Relaxed point defects in HfTi2N3 (Cmmm)

Each is one defect in a periodic cell, named by the atoms that it adds and removes. Nearby atoms may have rearranged, and its site needn't be the most stable one. Unless it was free, the lattice is the bulk crystal's, which may come from another functional.

One interstitial H atom (HHf8N24Ti16), relaxed in r2SCAN with the lattice free:
49
Lattice="-2.1738 6.5501 4.3603 -2.1821 -6.5485 4.3537 13.0809 0.0039 -8.7072" pbc="T T T"
N 10.89 0.004 -6.524
Hf 8.73 -2.144 -4.357
Hf 8.714 2.129 -4.37
N 10.899 2.158 -4.363
Hf 10.901 4.401 -4.356
N 8.804 -0.04 -4.267
Ti 8.725 -4.473 -2.197
N 6.621 -4.245 -2.225
N 8.739 -2.196 -2.178
Ti 6.55 -2.089 -2.177
Ti 4.372 0.008 -2.173
N 6.547 0.002 -2.197
Ti 8.731 -0.004 -2.159
Ti 6.549 2.082 -2.161
N 8.724 2.196 -2.183
N 6.541 4.374 -2.172
Ti 8.74 4.475 -2.181
N 2.175 -2.172 -0.011
N 6.539 -2.169 0
Hf 4.357 -2.133 0.004
Ti 2.176 -0.01 -0.041
N 4.365 0.007 0.008
Ti 6.544 0.008 -0.01
N 8.716 -0.005 -0.002
Hf 4.364 2.145 -0.002
N 2.189 2.159 0.007
N 6.552 2.166 -0.002
N 4.375 4.402 -0.007
N 4.322 -4.321 0.083
N 2.081 -0.092 2.068
Ti -0.005 -4.473 2.166
N 2.178 -4.35 2.174
N -0.006 -2.217 2.174
Ti 2.157 -2.105 2.167
Ti -0.027 -0.016 2.153
Ti 4.361 0.026 2.19
Ti 2.206 2.056 2.207
N 0.016 2.194 2.177
N 2.19 4.341 2.181
Ti 0.015 4.456 2.173
H 3.24 1.011 3.194
N -2.17 -2.174 4.346
N 0.019 -0.003 4.347
Ti 2.202 0.027 4.317
Hf -2.168 -4.414 4.354
Hf 0.011 -2.143 4.356
Ti -2.163 -0.012 4.399
Hf 0.005 2.136 4.353
N -2.165 -0.006 6.534
